Relaxed point defects in In4As3P (P-43m)

Each is one defect in a periodic cell, named by the atoms that it adds and removes. Nearby atoms may have rearranged, and its site needn't be the most stable one. Unless it was free, the lattice is the bulk crystal's, which may come from another functional.

One interstitial P atom (As18In24P7, charge -2, atomic moments summing to 0.6 μB), relaxed in r2SCAN:
49
Lattice="-6.0571 -6.0571 6.0571 -6.0571 6.0571 6.0571 -6.0571 0 -12.1143" pbc="T T T"
In -7.548 1.508 -7.552
In -10.609 -1.479 -7.524
As -9.067 -2.974 -6.045
P -12.063 0.021 -6.04
P -6.071 0.02 -6.047
As -9.062 2.998 -6.044
In -10.653 -4.683 -4.57
In -7.528 -1.477 -4.563
In -10.59 1.517 -4.54
As -3.084 0.011 -3.113
As -12.075 -3.025 -3.039
As -9.027 0.021 -3.024
As -12.116 3.036 -2.987
In -10.508 -1.509 -1.503
In -4.589 -1.46 -1.535
In -16.685 -1.328 -1.469
In -13.538 1.37 -1.456
In -7.521 1.514 -1.475
In -7.54 -4.553 -1.362
In -10.613 4.556 -1.389
P -15.125 0.014 0.019
P -11.807 0.015 0.038
P -6.037 0.018 0.014
P -0.267 0.016 -0.01
As -9.027 -2.978 0.081
As -9.021 3.037 0.054
In -10.661 -4.516 1.452
In -1.564 -1.508 1.529
In -13.56 -1.32 1.504
In -4.562 1.52 1.507
In -7.505 4.591 1.506
In -7.487 -1.458 1.562
In -10.472 1.497 1.569
As -6.026 -3.064 3.048
As -12.123 -2.982 3.023
As -3.055 0.017 3.045
As -12.115 2.994 3.041
As -8.997 0.012 3.136
As -6.016 3.077 3.066
As -15.136 0.027 3.271
In -7.667 -4.568 4.518
In -10.626 -1.47 4.577
In -7.48 1.539 4.635
As -9.113 -3.02 6.034
As -9.11 3.077 6.009
P -12.089 0.006 6.074
In -7.514 -1.504 7.475
In -10.59 1.505 7.463
As -9.05 0.018 8.878

One interstitial As atom (As19In24P6, charge +1), relaxed in r2SCAN:
49
Lattice="-6.0571 -6.0571 6.0571 -6.0571 6.0571 6.0571 -6.0571 0 -12.1143" pbc="T T T"
In -7.446 -1.386 -10.636
As -9.032 0.104 -9.135
In -7.68 1.54 -7.359
As -8.995 -2.908 -6.208
P -12.066 -0.004 -6.08
P -6.177 -0.046 -5.959
As -9.202 3.118 -5.949
In -10.725 -4.631 -5.548
In -13.498 -1.572 -4.643
In -10.664 1.476 -4.52
In -4.733 1.507 -4.535
In -7.589 -1.526 -4.402
As -11.283 -5.223 -3.161
As -15.03 -0.071 -3.075
As -3.161 -0.026 -3.121
As -9.134 0.012 -2.962
As -12.072 3.087 -3.016
As -6.154 3.106 -2.989
As -6.076 -3.069 -2.928
As -12.13 -2.948 -2.754
In -13.546 1.496 -1.56
In -4.541 -1.523 -1.458
In -7.568 1.5 -1.463
In -7.503 -4.475 -1.252
In -10.575 -1.406 -1.298
In -10.644 4.45 -1.247
P -6.065 -0.028 -0.042
P -12.163 0.067 0.071
As -9.079 2.925 0.141
As -9.128 -3.005 0.164
In -4.568 1.451 1.394
In -13.703 -1.369 1.545
In -7.515 -1.445 1.534
In -7.554 4.564 1.52
In -10.646 1.445 1.618
As -6.075 2.918 2.938
As -5.994 -3.022 2.985
As -9.07 -0.02 3.106
As -15.095 -0.014 3.405
In -7.696 -4.511 4.322
In -4.536 -1.39 4.445
In -4.526 4.431 4.353
In -10.638 -1.486 4.603
In -7.545 1.506 4.609
P -6.264 5.877 5.554
As -9.065 -3.053 6.017
P -12.08 -0.015 6.143
As -9.029 3.062 6.113
In -10.532 1.463 7.554

One interstitial As atom (As19In24P6, charge -1), loosely relaxed in r2SCAN:
49
Lattice="-6.0571 -6.0571 6.0571 -6.0571 6.0571 6.0571 -6.0571 0 -12.1143" pbc="T T T"
As -9.034 0.03 -9.123
In -10.556 -1.428 -7.547
In -7.493 1.443 -7.526
P -6.007 -0.039 -6.093
As -9.055 2.964 -6.089
As -8.995 -2.933 -6.045
P -12.08 -0.009 -6.038
As -11.184 5.571 -5.139
In -4.613 1.522 -4.634
In -7.465 -1.452 -4.522
In -13.604 -1.436 -4.537
In -10.6 1.49 -4.543
In -13.58 4.516 -4.494
In -10.439 -4.266 -4.335
As -3.076 0.072 -3.128
As -15.124 0.023 -2.958
As -9.054 0.004 -3.007
As -6.068 3.032 -3.03
As -12.135 -2.913 -2.918
As -12.122 2.911 -2.928
In -4.428 -1.502 -1.501
In -7.511 1.488 -1.477
In -10.572 4.539 -1.527
In -10.595 -1.424 -1.416
In -13.559 1.419 -1.352
P -6.012 -0.052 -0.076
As -9.05 -2.998 0.027
As -9.067 2.999 0.014
P -12.101 -0.04 0.131
In -4.548 1.416 1.392
In -13.693 -1.493 1.542
In -7.51 -1.439 1.485
In -10.604 1.496 1.533
In -7.558 4.533 1.546
As -6.031 2.884 2.938
As -5.982 -2.943 2.997
As -9.063 -0.003 3.054
As -12.054 3.036 3.079
As -15.016 0.089 3.189
In -7.609 -4.385 4.423
In -4.559 4.483 4.448
In -10.627 -1.486 4.57
In -7.52 1.478 4.594
In -13.473 1.516 4.705
P -6.812 5.539 5.227
As -9.079 -2.983 6.076
P -12.079 -0.059 6.147
As -9.08 2.95 6.117
In -10.618 1.442 7.586

One interstitial As atom (As19In24P6, charge -3), loosely relaxed in r2SCAN:
49
Lattice="-6.0571 -6.0571 6.0571 -6.0571 6.0571 6.0571 -6.0571 0 -12.1143" pbc="T T T"
P -6.051 -0.013 -12.061
In -7.526 -1.44 -10.46
In -7.544 1.521 -7.503
In -10.659 4.536 -7.467
As -9.367 -2.752 -6.408
P -6.096 0 -5.995
As -9.054 3.076 -5.985
In -10.4 -4.536 -4.75
In -7.522 -1.713 -4.672
In -13.615 -1.447 -4.485
In -10.619 1.521 -4.506
In -4.619 1.507 -4.508
As -12.117 -3.218 -3.219
As -8.992 -0.084 -3.151
As -6.143 3.076 -3.016
As -15.163 0.004 -2.914
As -3.084 0.047 -2.901
As -12.106 3.024 -2.917
As -5.842 -2.828 -2.753
In -10.359 -1.903 -1.814
In -7.661 1.512 -1.496
In -13.417 1.317 -1.378
In -10.633 4.593 -1.381
In -4.63 -1.281 -1.169
P -11.711 -0.481 -0.374
As -8.997 -3.206 -0.002
As -9.158 2.998 0.099
P -6.181 0.197 0.17
As -13.42 1.638 1.187
In -13.468 -1.269 1.365
In -10.821 1.362 1.366
In -7.723 -1.439 1.468
In -4.596 1.63 1.58
In -7.646 4.599 1.566
As -6.198 -2.939 3
As -15.168 -0.049 3.127
As -9.243 0.034 3.065
As -3.118 0.086 3.081
As -6.155 3.077 3.119
In -13.428 1.472 4.535
In -7.52 -4.549 4.622
In -10.674 -1.534 4.625
In -4.927 -1.223 4.55
In -7.786 1.621 4.6
As -9.071 -2.996 6.099
P -6.273 0.224 6.131
P -12.093 -0.039 6.168
As -9.136 3.151 6.243
In -10.65 1.524 7.67

One interstitial As atom (As19In24P6, charge +2, atomic moments summing to 0.5 μB), loosely relaxed in r2SCAN:
49
Lattice="-6.0571 -6.0571 6.0571 -6.0571 6.0571 6.0571 -6.0571 0 -12.1143" pbc="T T T"
As -9.059 0.008 -9.096
In -7.557 1.504 -7.546
As -9.144 -3.027 -6.106
P -6.021 0.044 -6.087
As -9.1 3.007 -6.063
In -10.711 -4.62 -4.562
In -7.539 -1.288 -4.57
In -10.636 1.492 -4.575
In -4.556 1.496 -4.55
As -12.113 3.039 -3.055
As -12.137 -3.036 -3.038
As -9.124 0.03 -2.985
As -3.01 0.009 -3.039
As -6.045 3.005 -3.013
In -13.599 1.431 -1.663
In -10.574 -1.591 -1.528
In -7.538 1.501 -1.476
In -10.644 4.541 -1.483
In -4.479 -1.349 -1.376
As -9.065 -3.046 0.024
P -12.101 -0.044 -0.015
P -6.089 0.015 0.038
As -9.063 3.052 -0.01
As -13.425 1.854 1.315
In -13.605 -1.578 1.496
In -7.537 -1.506 1.514
In -10.448 1.44 1.479
In -4.572 1.495 1.515
In -7.535 4.546 1.522
As -15.142 -0.024 3.027
As -6.07 3.003 3.049
As -6.049 -3.042 3.054
As -9.07 -0.069 3.089
As -12.065 3.03 3.095
In -4.673 -1.348 4.482
In -7.554 -4.565 4.586
In -10.643 -1.526 4.607
In -7.571 1.496 4.572
In -4.594 4.535 4.581
In -13.603 1.429 4.654
P -6.087 6.021 6.038
As -9.096 -3.057 6.068
P -12.102 -0.038 6.101
P -6.092 0.016 6.086
As -9.117 3.011 6.065
In -7.563 -1.514 7.53
In -7.569 4.553 7.53
In -10.638 1.485 7.563
As -9.136 -0.068 9.056

One interstitial As atom (As19In24P6, charge -2, atomic moments summing to 0.6 μB), loosely relaxed in r2SCAN:
49
Lattice="-6.0571 -6.0571 6.0571 -6.0571 6.0571 6.0571 -6.0571 0 -12.1143" pbc="T T T"
P -6.092 -0.013 -12.069
In -7.559 -1.463 -10.499
In -7.565 1.501 -7.526
In -10.668 4.557 -7.459
As -9.334 -2.826 -6.343
P -6.082 0.017 -6.025
As -9.078 3.041 -6.013
In -10.504 -4.542 -4.728
In -7.507 -1.644 -4.661
In -13.639 -1.461 -4.5
In -10.622 1.51 -4.519
In -4.601 1.493 -4.514
As -12.135 -3.174 -3.17
As -9.029 -0.084 -3.112
As -12.086 3.049 -2.962
As -6.108 3.033 -2.987
As -15.174 -0.004 -2.928
As -3.097 0.019 -2.914
As -5.868 -2.84 -2.774
In -10.417 -1.849 -1.736
In -13.429 1.362 -1.471
In -7.64 1.493 -1.488
In -10.616 4.638 -1.448
In -4.664 -1.275 -1.17
P -11.791 -0.434 -0.245
As -9.008 -3.184 0.006
As -9.124 3.052 0.036
P -6.189 0.191 0.196
As -13.269 1.684 1.075
In -13.491 -1.418 1.404
In -10.701 1.456 1.402
In -7.692 -1.459 1.501
In -4.59 1.613 1.601
In -7.627 4.594 1.567
As -6.168 -2.954 3.038
As -15.119 -0.011 3.033
As -9.217 0.024 3.076
As -3.122 0.043 3.086
As -6.14 3.079 3.123
In -13.447 1.478 4.539
In -7.552 -4.557 4.601
In -10.679 -1.516 4.641
In -4.894 -1.252 4.615
In -7.755 1.611 4.599
As -9.09 -3.011 6.099
P -6.275 0.206 6.146
P -12.108 -0.023 6.166
As -9.16 3.131 6.205
In -10.654 1.524 7.663

One interstitial In atom (As18In25P6, charge +3), relaxed in r2SCAN:
49
Lattice="-6.0571 -6.0571 6.0571 -6.0571 6.0571 6.0571 -6.0571 0 -12.1143" pbc="T T T"
In -7.575 1.481 -7.566
As -9.1 -3.017 -6.086
P -6.039 0.054 -6.078
As -9.121 3.004 -6.105
P -12.128 0 -6.039
In -10.808 -4.569 -4.573
In -7.552 -1.325 -4.563
In -10.622 1.482 -4.603
In -4.553 1.486 -4.544
As -12.082 3.068 -3.099
As -12.172 -2.998 -3.012
As -3.02 -0.011 -3.05
As -9.107 0.06 -2.998
As -6.006 3.004 -2.99
In -13.603 1.493 -1.694
In -10.559 -1.555 -1.554
In -7.499 1.479 -1.479
In -4.465 -1.392 -1.381
In -10.715 4.479 -1.391
In -7.544 -4.571 -1.315
P -12.112 0.016 0.014
P -6.057 0.002 0.028
P -0.047 -0.018 -0.034
As -9.008 3.065 -0.028
As -9.099 -2.997 0.055
In -13.602 -1.692 1.491
In -7.511 -1.492 1.511
In -1.522 -1.487 1.462
In -13.63 1.514 1.516
In -10.408 1.494 1.5
In -4.562 1.503 1.501
In -7.505 4.567 1.523
As -6.065 -3.07 3.032
As -15.161 -0.027 3.038
As -3.022 -0.01 3.016
As -12.08 3.041 3.039
As -6.042 3.02 3.037
As -9.033 -0.035 3.07
In -4.681 -1.396 4.47
In -7.582 -4.56 4.567
In -10.607 -1.482 4.588
In -7.522 1.503 4.566
In -4.59 4.578 4.563
As -9.098 -3.04 6.056
P -12.082 -0.021 6.09
As -9.081 2.994 6.056
In -7.574 -1.496 7.511
In -10.618 1.495 7.552
As -9.116 -0.041 9.053

One interstitial In atom (As18In25P6, charge +1), relaxed in r2SCAN:
49
Lattice="-6.0571 -6.0571 6.0571 -6.0571 6.0571 6.0571 -6.0571 0 -12.1143" pbc="T T T"
As -9.073 -0.023 -9.088
In -7.558 1.553 -7.621
P -5.921 0.172 -6.21
As -9.12 -2.984 -6.018
As -9.067 3.021 -6.042
In -10.83 -4.751 -4.776
In -7.349 -1.281 -4.766
In -10.623 1.485 -4.563
As -12.071 -2.99 -3.06
As -3.057 -0.022 -3.07
In -9.084 -3.02 -3.027
As -6.101 -2.99 -2.997
As -15.113 -0.023 -2.982
As -9.083 -0.025 -3.027
As -12.113 3.029 -3.025
As -6.057 3.027 -3.027
In -4.581 -1.464 -1.47
In -7.547 1.484 -1.487
In -13.651 1.561 -1.473
In -10.589 4.568 -1.53
In -10.817 -1.285 -1.291
As -9.048 -2.984 -0.033
P -6.046 0.024 0.001
As -9.099 3.023 -0.008
P -12.244 0.17 0.154
In -10.574 -4.495 1.478
In -13.633 -1.487 1.532
In -7.512 -1.459 1.487
In -4.543 1.464 1.486
In -7.558 4.483 1.543
In -10.609 1.552 1.566
As -6.057 -3.037 3.031
As -9.096 -0.023 3.034
As -15.142 0.061 3.029
As -6.056 2.943 3.032
In -7.578 -4.597 4.507
In -4.551 4.479 4.522
In -10.561 -1.571 4.578
In -4.597 -1.46 4.575
In -7.571 1.466 4.577
In -13.398 1.304 4.78
P -6.193 5.876 5.906
As -9.142 2.983 6.042
As -9.029 -3.076 6.078
P -6.064 0.025 6.059
P -11.973 -0.181 6.212
In -7.532 -1.46 7.529
In -7.608 4.488 7.541
In -10.591 1.461 7.613

One interstitial In atom (As18In25P6, charge +2, atomic moments summing to 0.6 μB), relaxed in r2SCAN:
49
Lattice="-6.0571 -6.0571 6.0571 -6.0571 6.0571 6.0571 -6.0571 0 -12.1143" pbc="T T T"
As -9.075 -0.021 -9.082
In -7.57 1.535 -7.597
P -5.939 0.137 -6.189
As -9.116 -2.996 -6.016
As -9.077 3.022 -6.036
In -10.821 -4.743 -4.759
In -7.366 -1.301 -4.748
In -10.639 1.473 -4.58
As -12.073 -2.999 -3.05
As -3.054 -0.018 -3.065
In -9.084 -3.023 -3.025
As -6.097 -3 -3.004
As -15.115 -0.019 -2.988
As -9.084 -0.031 -3.026
As -12.108 3.026 -3.034
As -6.061 3.026 -3.021
In -4.578 -1.457 -1.464
In -13.635 1.543 -1.488
In -7.53 1.474 -1.472
In -10.599 4.556 -1.523
In -10.802 -1.301 -1.306
As -9.052 -2.995 -0.038
P -6.038 0.021 0.011
As -9.091 3.023 -0.015
P -12.228 0.136 0.133
In -10.59 -4.515 1.492
In -13.625 -1.499 1.525
In -7.505 -1.454 1.488
In -10.598 1.535 1.543
In -4.545 1.477 1.499
In -7.561 4.496 1.535
As -6.056 -3.036 3.031
As -9.094 -0.021 3.028
As -15.142 0.062 3.03
As -6.056 2.968 3.032
In -7.585 -4.575 4.513
In -4.55 4.495 4.528
In -10.563 -1.559 4.572
In -4.605 -1.456 4.574
In -7.568 1.477 4.564
In -13.404 1.313 4.765
P -6.181 5.909 5.925
P -6.073 0.021 6.05
As -9.128 2.993 6.035
As -9.041 -3.064 6.084
P -11.986 -0.149 6.194
In -7.534 -1.456 7.524
In -7.605 4.499 7.546
In -10.583 1.483 7.607

In in place of one P atom (As18In25P5, charge -2), loosely relaxed in r2SCAN:
48
Lattice="-6.0571 -6.0571 6.0571 -6.0571 6.0571 6.0571 -6.0571 0 -12.1143" pbc="T T T"
In -7.52 1.458 -7.606
P -6.02 0.002 -6.109
As -9.025 2.96 -6.084
As -9.044 -2.967 -6.034
In -7.503 -1.443 -4.592
In -10.624 1.506 -4.575
In -4.578 1.504 -4.618
In -10.577 -4.492 -4.507
In -13.639 4.479 -4.524
As -3.07 0.024 -3.087
As -12.092 -2.952 -2.983
As -6.065 -3.016 -3.024
As -15.109 -0.029 -3.042
As -9.079 0.006 -3.036
As -12.135 2.947 -2.965
In -4.528 -1.506 -1.51
In -10.643 -1.425 -1.454
In -7.539 1.504 -1.522
In -10.607 4.54 -1.523
In -13.634 1.453 -1.436
P -6.038 0.006 -0.078
As -9.085 -2.978 -0.004
As -9.083 3.007 -0.005
P -12.128 0.008 0.067
In -7.524 -1.424 1.444
In -4.534 1.454 1.425
In -13.637 -1.505 1.5
In -10.628 1.505 1.512
In -7.56 4.541 1.513
As -12.104 -3.015 3.015
As -6.072 -2.95 2.97
As -9.09 0.005 3.025
As -3.06 -0.029 3.032
As -6.032 2.949 2.955
As -15.098 0.023 3.077
In -7.589 -4.489 4.495
In -4.529 4.48 4.517
In -4.577 -1.477 4.578
In -10.664 -1.442 4.584
In -13.593 1.505 4.611
In -7.544 1.506 4.562
As -9.121 -2.967 6.023
In -6.057 -6.052 6.051
P -12.149 0.003 6.098
P -6.055 0.013 6.051
As -9.143 2.958 6.073
In -7.531 -1.475 7.527
In -10.647 1.457 7.596

In in place of one P atom (As18In25P5, charge -1, atomic moments summing to 0.6 μB), relaxed in r2SCAN:
48
Lattice="-6.0571 -6.0571 6.0571 -6.0571 6.0571 6.0571 -6.0571 0 -12.1143" pbc="T T T"
In -7.542 1.479 -7.58
P -6.062 -0.012 -6.107
As -9.049 3.022 -6.089
As -9.069 -3.028 -6.032
In -7.538 -1.469 -4.587
In -10.631 1.529 -4.594
In -4.609 1.508 -4.642
In -10.496 -4.579 -4.414
As -15.024 0.005 -3.116
As -9.097 0.017 -3.057
As -3.127 -0.025 -3.149
As -12.079 -3.002 -2.999
As -6.072 -3.023 -3.028
As -12.13 3.013 -3.007
In -4.56 -1.501 -1.506
In -10.632 -1.437 -1.472
In -13.594 1.48 -1.462
In -7.546 1.492 -1.527
In -10.614 4.538 -1.493
P -6.054 0.005 -0.052
As -9.086 -2.986 -0.003
P -12.115 0.012 0.043
As -9.081 2.995 -0.005
In -4.576 1.483 1.446
In -13.607 -1.501 1.495
In -7.534 -1.442 1.468
In -10.62 1.496 1.518
In -7.549 4.54 1.484
In -1.612 -1.476 1.612
As -12.098 -3.023 3.019
As -6.087 -3.011 2.992
As -9.071 0.018 3.046
As -6.032 3.013 2.994
As -15.04 -0.025 3.139
As -3.14 0.011 3.1
In -7.686 -4.576 4.417
In -10.636 -1.462 4.576
In -4.613 -1.529 4.607
In -13.562 1.513 4.635
In -7.535 1.531 4.578
In -6.052 -6.035 6.047
As -9.105 -3.017 6.021
P -6.052 0.014 6.047
P -12.106 -0.004 6.098
As -9.114 3.024 6.076
In -7.491 -1.525 7.491
In -10.619 1.479 7.573
In -10.498 -1.475 10.497

In in place of one As atom (As17In25P6, charge -2), loosely relaxed in r2SCAN:
48
Lattice="-6.0571 -6.0571 6.0571 -6.0571 6.0571 6.0571 -6.0571 0 -12.1143" pbc="T T T"
In -10.636 -1.513 -7.515
In -7.526 1.426 -7.527
As -9.074 -3.061 -6.061
As -9.099 2.996 -6.063
P -6.071 -0.083 -5.995
In -10.648 -4.622 -4.59
In -10.626 1.501 -4.567
In -4.556 1.462 -4.596
In -7.585 -1.526 -4.524
In -12.117 -3.025 -3.028
As -6.077 -3.029 -2.972
As -9.064 0.039 -3.004
As -3.028 -0.024 -3.035
As -12.114 3.031 -3.034
In -4.574 -1.484 -1.476
In -10.639 -1.443 -1.454
In -13.601 1.502 -1.499
In -7.511 1.513 -1.512
In -10.624 4.573 -1.493
As -9.062 -3.009 0.028
P -6.058 0.004 0.006
As -9.074 3.026 -0.008
P -12.104 0.071 0.051
In -13.592 -1.515 1.446
In -7.542 -1.488 1.515
In -1.487 -1.484 1.481
In -10.636 1.544 1.521
In -4.524 1.471 1.472
In -7.538 4.571 1.467
As -12.087 -3.031 2.986
As -15.109 -0.055 3.003
As -3.062 -0.056 3.042
As -9.086 0.034 3.023
As -6.035 3.028 2.964
As -6.085 -3.03 3.061
In -10.63 -1.488 4.533
In -7.533 1.542 4.527
In -7.557 -4.597 4.585
In -13.644 1.469 4.576
As -9.107 -3.01 6.016
P -12.111 0.004 6.042
P -6.066 0.069 5.997
P -6.04 5.979 5.987
As -9.094 3.026 6.054
In -7.53 -1.447 7.502
In -10.659 1.516 7.56
As -9.104 0.041 9.048
In -10.584 -1.521 10.571

In in place of one As atom (As17In25P6, charge -1, atomic moments summing to 0.6 μB), relaxed in r2SCAN:
48
Lattice="-6.0571 -6.0571 6.0571 -6.0571 6.0571 6.0571 -6.0571 0 -12.1143" pbc="T T T"
As -9.061 -0.027 -9.077
In -7.464 1.378 -7.452
As -9.123 -3.056 -6.058
As -9.051 2.999 -6.062
P -6.054 -0.125 -5.948
In -10.709 -4.682 -4.664
In -10.607 1.52 -4.568
In -4.555 1.465 -4.579
In -7.612 -1.554 -4.507
In -12.115 -3.036 -3.035
As -6.078 -3.033 -2.967
As -9.094 0.02 -2.997
As -3.027 -0.02 -3.035
As -12.114 3.027 -3.032
In -4.574 -1.482 -1.478
In -13.627 1.521 -1.498
In -7.515 1.497 -1.503
In -10.621 4.552 -1.481
In -10.705 -1.362 -1.392
As -9.107 -3.002 -0.001
P -6.043 0.005 0.008
As -9.067 3.016 -0.002
P -12.157 0.108 0.093
In -13.606 -1.5 1.496
In -7.547 -1.489 1.491
In -10.622 1.547 1.535
In -4.512 1.473 1.477
In -7.535 4.575 1.465
As -12.086 -3.033 3.007
As -6.082 -3.03 3.041
As -15.162 -0.028 3.011
As -9.086 0.014 3.024
As -6.034 3.024 2.953
In -7.549 1.55 4.509
In -7.557 -4.592 4.57
In -10.622 -1.491 4.558
In -4.564 -1.498 4.554
In -13.655 1.475 4.57
P -6.058 5.933 5.938
As -9.059 -3.001 6.05
P -12.124 0.006 6.037
P -6.018 0.111 5.951
As -9.104 3.017 6.049
In -7.464 -1.358 7.446
In -10.657 1.5 7.549
In -7.546 4.551 7.528
As -9.081 0.022 9.041
In -10.559 -1.555 10.554

As in place of one In atom (As37In47P12, charge +2), relaxed in r2SCAN:
96
Lattice="6.0571 12.1143 6.0571 6.0571 6.0571 -12.1143 -6.0571 12.1143 -6.0571" pbc="T T T"
In 1.43 16.665 -13.595
As -3.018 15.135 -12.117
As 3.029 15.159 -12.122
P 0 18.151 -12.083
As 3.028 21.18 -12.09
In 4.559 10.625 -10.694
In 1.485 13.596 -10.626
In -1.5 16.658 -10.606
In 4.57 16.683 -10.615
In 1.489 19.646 -10.598
In 4.58 22.732 -10.614
As 6.116 8.997 -9.169
As -0.002 9.078 -9.076
As 3.064 12.089 -9.088
As 6.068 15.145 -9.082
As 3.025 18.153 -9.071
As 0 21.181 -9.074
As 6.053 21.18 -9.076
As 3.029 24.21 -9.089
As 6.064 27.217 -9.078
As -0.011 15.127 -9.045
In 1.511 10.601 -7.56
In 7.613 10.611 -7.553
In -1.477 13.526 -7.551
In 4.585 13.601 -7.551
In 7.534 22.736 -7.556
In 4.566 7.47 -7.538
In 1.493 16.675 -7.523
In 7.551 16.687 -7.539
In 4.56 19.65 -7.536
In 1.491 22.729 -7.545
In 4.556 25.69 -7.539
As 3.072 9.071 -6.07
P 0.034 12.094 -6.059
P 6.078 12.084 -6.088
As 3.043 15.124 -6.059
As 9.123 15.171 -6.055
P 6.056 18.162 -6.052
As 3.012 21.177 -6.051
As 9.064 21.189 -6.055
As -3.109 15.054 -5.999
P -0.029 18.141 -6.038
P 6.056 24.213 -6.05
P -5.947 12.209 -5.947
In 1.492 7.537 -4.576
In -1.477 10.607 -4.63
In 4.593 10.618 -4.566
As -4.558 13.599 -4.562
In 1.52 13.589 -4.57
In 7.573 13.598 -4.584
In 4.571 16.671 -4.567
In 7.524 19.656 -4.565
In 4.569 22.71 -4.579
In -1.493 16.669 -4.502
In 10.634 16.678 -4.493
In 1.474 19.656 -4.542
As -3.096 12.157 -3.099
As 3.033 24.221 -3.051
As -3.02 6.04 -3.02
As 3.028 6.032 -2.994
As -0.005 9.101 -3.03
As 3.045 12.095 -3.033
As 0.027 15.123 -3.03
As 6.064 15.12 -3.046
As 3.027 18.153 -3.029
As 9.064 18.164 -3.024
As 0.004 21.228 -2.991
In 1.423 4.568 -1.5
In 4.565 7.544 -1.474
In -1.5 7.556 -1.502
In 1.502 10.625 -1.489
In 4.58 13.593 -1.498
In -1.479 13.65 -1.482
In 1.502 16.675 -1.479
In 7.536 16.652 -1.489
In 4.577 19.633 -1.502
In -1.469 19.667 -1.47
In 1.564 22.736 -1.48
P -0.002 6.075 -0.003
As 3.034 9.087 0.009
P -0.007 12.103 -0.009
P 6.064 12.104 -0.002
As 3.039 15.123 -0.005
P 0.004 18.154 0.003
P 6.065 18.155 -0.001
As 3.037 21.16 0.005
In 1.491 7.562 1.489
In 4.577 10.63 1.493
In 1.498 13.608 1.496
In 7.551 13.598 1.466
In 4.559 16.679 1.477
In 1.495 19.628 1.493
As 3.035 6.077 3.034
As 6.061 15.132 3.006
As 3.057 12.109 3.056
In 4.58 13.654 4.579

P in place of one In atom (As36In47P13, charge +2), relaxed in r2SCAN:
96
Lattice="6.0571 12.1143 6.0571 6.0571 6.0571 -12.1143 -6.0571 12.1143 -6.0571" pbc="T T T"
P 0.174 18.342 -17.995
As 3.037 12.101 -15.132
In 1.429 16.684 -13.612
As -3.019 15.142 -12.114
As 3.021 15.172 -12.129
P -0.001 18.15 -12.079
As 3.025 21.178 -12.089
In 4.577 10.614 -10.691
In 1.484 13.6 -10.621
In -1.5 16.66 -10.598
In 4.567 16.686 -10.615
In 1.485 19.647 -10.593
In 4.577 22.734 -10.615
As 6.178 8.935 -9.23
As -0.003 9.084 -9.073
As 3.072 12.084 -9.093
As 6.068 15.153 -9.079
As 3.021 18.153 -9.067
As -0.004 21.181 -9.071
As 6.048 21.182 -9.074
As 3.026 24.213 -9.089
As 6.063 27.218 -9.077
As -0.021 15.124 -9.028
As 9.12 18.179 -9.048
In 4.584 7.466 -7.552
In 1.516 10.602 -7.557
In 7.614 10.596 -7.569
In 4.587 13.601 -7.553
In 7.527 22.744 -7.557
In -1.494 13.524 -7.531
In 1.487 16.679 -7.517
In 7.554 16.696 -7.536
In 4.554 19.653 -7.532
In 10.639 19.737 -7.528
In 1.488 22.731 -7.545
In 4.551 25.695 -7.538
As 3.086 9.066 -6.078
P 0.035 12.094 -6.057
P 6.084 12.08 -6.099
As 3.043 15.125 -6.061
As 9.137 15.191 -6.051
P 6.053 18.166 -6.05
P -0.042 18.138 -6.029
As 3.003 21.177 -6.047
As 9.056 21.199 -6.049
P 6.051 24.219 -6.047
As -3.173 14.992 -5.934
In 1.494 7.541 -4.573
In -1.496 10.626 -4.63
In 4.597 10.621 -4.57
P -4.575 13.592 -4.576
In 1.522 13.59 -4.571
In 7.58 13.602 -4.594
In 4.568 16.674 -4.568
In 7.518 19.66 -4.563
In 4.565 22.711 -4.579
In -1.511 16.654 -4.498
In 10.653 16.702 -4.485
In 1.462 19.66 -4.533
As -3.167 12.226 -3.168
As 6.064 15.119 -3.052
As 3.032 24.227 -3.052
As 3.02 6.027 -2.982
As -0.015 9.113 -3.035
As 3.046 12.094 -3.035
As 0.026 15.121 -3.03
As 3.023 18.156 -3.028
As 9.06 18.169 -3.023
As 0.004 21.249 -2.975
In 1.422 4.556 -1.479
In 4.561 7.544 -1.469
In -1.5 7.563 -1.499
In 1.498 10.628 -1.49
In -1.497 13.649 -1.498
In 4.58 13.595 -1.501
In 1.499 16.677 -1.478
In 7.533 16.653 -1.491
In 4.574 19.637 -1.503
In -1.47 19.674 -1.469
In 1.57 22.76 -1.459
P -0.002 6.08 -0.001
As 3.034 9.096 0.013
P -0.017 12.106 -0.016
P 6.062 12.109 -0.002
As 3.038 15.124 -0.007
P 0 18.156 0.002
P 6.066 18.161 -0.004
As 3.035 21.161 0.008
In 1.49 7.57 1.49
In 4.576 10.639 1.499
In 1.492 13.61 1.493
In 7.549 13.602 1.464
In 4.556 16.686 1.473
In 1.492 19.627 1.493
As 3.033 6.083 3.034
As 6.062 15.141 3.003
